Relaxed structures from a DFT study of these cases:
- HfCl4 adsorbed on a full inhibitor layer of acetic acid (bound by AcOH → C2H3O2* + ½ H2; 7.2 per nm²) on bare Pt(111)
- the reaction [C2H3O2]* + HfCl4 → Cl* + [C2H3O2]HfCl3* at a full inhibitor layer of acetic acid (bound by AcOH → C2H3O2* + ½ H2; 7.2 per nm²) on bare Pt(111)
- the reaction HfCl4 → HfCl3* + Cl* at a full inhibitor layer of acetic acid (bound by AcOH → C2H3O2* + ½ H2; 7.2 per nm²) on bare Pt(111)
- HfCl4 adsorbed on a full inhibitor layer of acetic acid (bound by AcOH → C2H3O2* + ½ H2; 7.2 per nm²), less one molecule per cell, on bare Pt(111)
- the reaction HfCl4 → HfCl3* + Cl* at a full inhibitor layer of acetic acid (bound by AcOH → C2H3O2* + ½ H2; 7.2 per nm²), less one molecule per cell, on bare Pt(111)

They can include metastable forms and reference structures, such as a clean host or a free molecule. Learned potentials proposed many of the starting structures, and made any amorphous part.

A slab (C22Cl4H33HfO22Pt100), relaxed in r2SCAN+rVV10 with the first 50 atoms held:
182
Lattice="13.878 0 0 -6.939 12.0187 0 0 0 30" pbc="T T F"
Pt 0 1.602 6
Pt 2.776 1.602 6
Pt 5.551 1.602 6
Pt 8.327 1.602 6
Pt 11.102 1.602 6
Pt -1.388 4.006 6
Pt 1.388 4.006 6
Pt 4.163 4.006 6
Pt 6.939 4.006 6
Pt 9.715 4.006 6
Pt -2.776 6.41 6
Pt 0 6.41 6
Pt 2.776 6.41 6
Pt 5.551 6.41 6
Pt 8.327 6.41 6
Pt -4.163 8.814 6
Pt -1.388 8.814 6
Pt 1.388 8.814 6
Pt 4.163 8.814 6
Pt 6.939 8.814 6
Pt -5.551 11.217 6
Pt -2.776 11.217 6
Pt 0 11.217 6
Pt 2.776 11.217 6
Pt 5.551 11.217 6
Pt 1.388 0.801 8.266
Pt 4.163 0.801 8.266
Pt 6.939 0.801 8.266
Pt 9.715 0.801 8.266
Pt 12.49 0.801 8.266
Pt 0 3.205 8.266
Pt 2.776 3.205 8.266
Pt 5.551 3.205 8.266
Pt 8.327 3.205 8.266
Pt 11.102 3.205 8.266
Pt -1.388 5.609 8.266
Pt 1.388 5.609 8.266
Pt 4.163 5.609 8.266
Pt 6.939 5.609 8.266
Pt 9.715 5.609 8.266
Pt -2.776 8.012 8.266
Pt 0 8.012 8.266
Pt 2.776 8.012 8.266
Pt 5.551 8.012 8.266
Pt 8.327 8.012 8.266
Pt -4.163 10.416 8.266
Pt -1.388 10.416 8.266
Pt 1.388 10.416 8.266
Pt 4.163 10.416 8.266
Pt 6.939 10.416 8.266
Pt 2.826 0.014 10.496
Pt -1.384 2.397 10.457
Pt 1.424 2.421 10.473
Pt 9.693 2.388 10.529
Pt -0.02 4.801 10.544
Pt 5.566 4.805 10.535
Pt 8.311 4.821 10.507
Pt 11.088 4.795 10.522
Pt -4.154 7.192 10.499
Pt -1.399 7.246 10.506
Pt 1.347 7.195 10.52
Pt 6.907 7.205 10.513
Pt -2.751 9.645 10.468
Pt 2.767 9.594 10.519
Pt 8.313 9.609 10.463
Pt 1.418 11.994 10.524
Pt 6.941 12.006 10.46
Pt 5.575 0.021 10.572
Pt 4.189 2.449 10.558
Pt 6.937 2.391 10.571
Pt 2.77 4.822 10.572
Pt 4.138 7.222 10.55
Pt 0.017 9.631 10.581
Pt 5.556 9.605 10.576
Pt 4.174 12.017 10.555
Pt 0.088 1.579 12.689
Pt -4.153 8.861 12.673
Pt -5.491 11.237 12.725
Pt 11.15 1.546 12.771
Pt 2.764 1.603 12.796
Pt 8.311 1.56 12.808
Pt -1.387 3.947 12.76
Pt 1.394 3.971 12.847
Pt 6.927 4.01 12.826
Pt 9.654 3.994 12.751
Pt -2.82 6.42 12.774
Pt -0.096 6.386 12.793
Pt 2.705 6.442 12.808
Pt 5.537 6.446 12.794
Pt 8.318 6.464 12.767
Pt 1.351 8.812 12.833
Pt 4.195 8.842 12.831
Pt 6.99 8.847 12.821
Pt -1.422 8.863 12.804
Pt -2.797 11.229 12.829
Pt 2.84 11.187 12.806
Pt 5.681 11.251 12.83
Pt 5.459 1.623 12.886
Pt 4.157 4.061 12.866
Pt 0.013 11.246 12.851
Cl 11.954 2.566 14.777
O 9.481 4.047 14.794
O -2.669 6.34 14.836
O 5.434 6.35 14.842
O 8.346 6.683 14.836
O 8.338 1.337 14.864
O 7.221 4.007 14.924
O 4.322 4.375 14.94
O -0.407 6.34 14.862
O 2.515 6.587 14.861
O 1.351 8.529 14.912
O 7.349 8.715 14.906
O -1.588 9.022 14.879
O 4.125 9.025 14.899
O -2.749 10.969 14.92
O 3.026 11.007 14.867
O 5.845 11.215 14.929
O 0.213 11.424 14.926
O 5.424 1.691 14.964
Cl 1.149 3.843 15.246
C 8.384 4.014 15.414
C 4.856 5.4 15.447
C -1.544 6.313 15.408
C 1.86 7.5 15.441
C 7.928 7.719 15.423
C 3.579 10.028 15.444
O 0.724 0.358 15.542
C 7.806 0.352 15.453
C -2.157 9.993 15.456
O 3.267 1.717 15.614
C 4.517 1.818 15.825
C 6.73 11.521 15.757
Hf 1.476 1.879 16.785
C 7.991 0.326 16.94
C 8.542 3.97 16.907
C 4.827 5.527 16.939
C -1.556 6.233 16.905
C 1.704 7.316 16.921
C 8.163 7.752 16.908
H 6.218 9.845 16.934
C 3.536 10.059 16.941
C -2.139 9.95 16.957
H 5.973 2.603 17.14
H 1.363 6.298 17.11
C 6.662 10.824 17.077
H 9.054 0.422 17.162
C 5.019 2.09 17.213
H 9.122 3.082 17.164
H 9.116 4.843 17.219
H -0.87 5.452 17.232
H 4.904 6.578 17.213
H 8.977 7.078 17.162
H 8.391 8.764 17.234
H 2.497 9.948 17.25
H 3.918 5.082 17.342
H -2.563 6.037 17.265
H -1.204 7.183 17.307
H 1.008 8.045 17.33
H -2.817 9.162 17.295
H -1.133 9.697 17.292
H 3.894 11.026 17.294
H 7.486 1.183 17.38
H 7.585 3.959 17.422
H 5.687 4.996 17.35
H 2.674 7.427 17.404
H 7.256 7.424 17.42
H 4.128 9.253 17.363
H -2.472 10.894 17.378
H 0.649 11.429 17.366
O -0.369 1.905 17.519
H 7.651 10.757 17.518
H 5.154 1.139 17.732
H 6.036 11.422 17.742
H 4.303 2.676 17.785
O 11.474 1.114 17.952
C 12.323 1.978 18.084
H 11.489 3.902 18.269
Cl 2.427 0.335 18.368
Cl 2.021 3.695 18.352
C -1.801 3.223 18.89
H -0.872 3.715 19.171
H 11.48 2.978 19.767

A slab (C22Cl4H33HfO22Pt100), relaxed in r2SCAN+rVV10 with the first 50 atoms held:
182
Lattice="13.878 0 0 -6.939 12.0187 0 0 0 30" pbc="T T F"
Pt 0 1.602 6
Pt 2.776 1.602 6
Pt 5.551 1.602 6
Pt 8.327 1.602 6
Pt 11.102 1.602 6
Pt -1.388 4.006 6
Pt 1.388 4.006 6
Pt 4.163 4.006 6
Pt 6.939 4.006 6
Pt 9.715 4.006 6
Pt -2.776 6.41 6
Pt 0 6.41 6
Pt 2.776 6.41 6
Pt 5.551 6.41 6
Pt 8.327 6.41 6
Pt -4.163 8.814 6
Pt -1.388 8.814 6
Pt 1.388 8.814 6
Pt 4.163 8.814 6
Pt 6.939 8.814 6
Pt -5.551 11.217 6
Pt -2.776 11.217 6
Pt 0 11.217 6
Pt 2.776 11.217 6
Pt 5.551 11.217 6
Pt 1.388 0.801 8.266
Pt 4.163 0.801 8.266
Pt 6.939 0.801 8.266
Pt 9.715 0.801 8.266
Pt 12.49 0.801 8.266
Pt 0 3.205 8.266
Pt 2.776 3.205 8.266
Pt 5.551 3.205 8.266
Pt 8.327 3.205 8.266
Pt 11.102 3.205 8.266
Pt -1.388 5.609 8.266
Pt 1.388 5.609 8.266
Pt 4.163 5.609 8.266
Pt 6.939 5.609 8.266
Pt 9.715 5.609 8.266
Pt -2.776 8.012 8.266
Pt 0 8.012 8.266
Pt 2.776 8.012 8.266
Pt 5.551 8.012 8.266
Pt 8.327 8.012 8.266
Pt -4.163 10.416 8.266
Pt -1.388 10.416 8.266
Pt 1.388 10.416 8.266
Pt 4.163 10.416 8.266
Pt 6.939 10.416 8.266
Pt 2.827 0.011 10.497
Pt -1.382 2.393 10.456
Pt 1.426 2.419 10.472
Pt 9.694 2.387 10.528
Pt -0.02 4.799 10.542
Pt 5.567 4.804 10.535
Pt 8.312 4.822 10.508
Pt 11.089 4.793 10.521
Pt -4.152 7.192 10.501
Pt -1.398 7.245 10.507
Pt 1.348 7.194 10.52
Pt 6.909 7.205 10.515
Pt -2.75 9.644 10.469
Pt 2.768 9.593 10.52
Pt 8.314 9.608 10.463
Pt 1.418 11.992 10.523
Pt 6.942 12.003 10.46
Pt 5.576 0.02 10.574
Pt 4.19 2.447 10.561
Pt 6.937 2.39 10.571
Pt 2.772 4.821 10.569
Pt 4.139 7.222 10.551
Pt 0.017 9.63 10.584
Pt 5.556 9.604 10.578
Pt 4.175 12.016 10.553
Pt 0.092 1.574 12.688
Pt 9.657 3.996 12.749
Pt -4.154 8.86 12.675
Pt -5.489 11.234 12.727
Pt 11.152 1.54 12.769
Pt 2.768 1.596 12.798
Pt 8.312 1.557 12.803
Pt -1.383 3.941 12.755
Pt 1.398 3.966 12.84
Pt 6.931 4.006 12.825
Pt -2.822 6.423 12.776
Pt -0.096 6.383 12.792
Pt 2.707 6.435 12.807
Pt 5.538 6.441 12.795
Pt 8.317 6.465 12.772
Pt 1.354 8.806 12.833
Pt 4.197 8.838 12.834
Pt 6.99 8.846 12.821
Pt -1.42 8.856 12.806
Pt -2.793 11.222 12.835
Pt 2.842 11.184 12.803
Pt 5.683 11.247 12.83
Pt 5.461 1.616 12.887
Pt 4.161 4.052 12.866
Pt 0.015 11.239 12.855
Cl 11.966 2.572 14.766
O 9.482 4.038 14.793
O -2.667 6.292 14.837
O 5.437 6.344 14.841
O 8.352 6.698 14.844
O 8.342 1.337 14.856
O 7.222 4.003 14.921
O 4.327 4.368 14.941
O -0.406 6.301 14.862
O 2.514 6.579 14.861
O 1.343 8.516 14.91
O 7.343 8.725 14.906
O -1.597 8.994 14.877
O 4.119 9.024 14.906
O -2.754 10.945 14.927
O 3.02 11.006 14.864
O 5.833 11.224 14.931
O 0.218 11.424 14.932
O 5.431 1.681 14.966
Cl 1.167 3.834 15.242
C 8.386 4.002 15.413
C 4.865 5.39 15.447
C -1.542 6.209 15.403
C 1.849 7.484 15.439
C 7.933 7.737 15.426
C 3.567 10.026 15.444
C 7.814 0.353 15.451
C -2.174 9.958 15.459
O 0.722 0.348 15.551
O 3.274 1.697 15.614
C 4.524 1.795 15.828
C 6.709 11.533 15.766
Hf 1.482 1.878 16.776
C 8.012 0.338 16.936
C 8.539 3.961 16.906
C 4.854 5.511 16.94
C -1.553 5.961 16.883
C 1.671 7.293 16.916
C 8.18 7.79 16.908
C 3.502 10.057 16.942
C -2.17 9.891 16.959
H 6.18 9.873 16.956
H -0.808 5.199 17.116
H 1.367 6.262 17.098
C 6.603 10.861 17.098
H 9.072 0.475 17.15
C 5.021 2.043 17.222
H 5.972 2.562 17.163
H 9.255 3.179 17.164
H 8.951 4.917 17.232
H -2.542 5.637 17.202
H 4.888 6.565 17.214
H 9.002 7.127 17.166
H 8.402 8.808 17.219
H 2.462 9.916 17.232
H 5.749 5.024 17.332
H 0.937 7.994 17.307
H -2.661 8.968 17.274
H -1.134 9.85 17.298
H 3.826 11.033 17.3
H 7.479 1.176 17.377
H 7.591 3.791 17.408
H 3.975 5.026 17.358
H -1.276 6.877 17.406
H 2.625 7.442 17.42
H 7.278 7.46 17.43
H 4.109 9.267 17.375
H -2.687 10.744 17.391
H 0.706 11.429 17.369
O -0.358 1.926 17.517
H 7.574 10.817 17.581
H 5.159 1.082 17.721
H 5.94 11.457 17.726
H 4.302 2.616 17.803
O 11.421 1.329 17.944
C 12.402 1.997 18.213
Cl 2.049 3.69 18.342
Cl 2.407 0.331 18.383
H -1.091 3.932 19.042
C -1.413 2.946 19.376
H 11.5 3.002 19.875
H -0.648 2.6 20.074
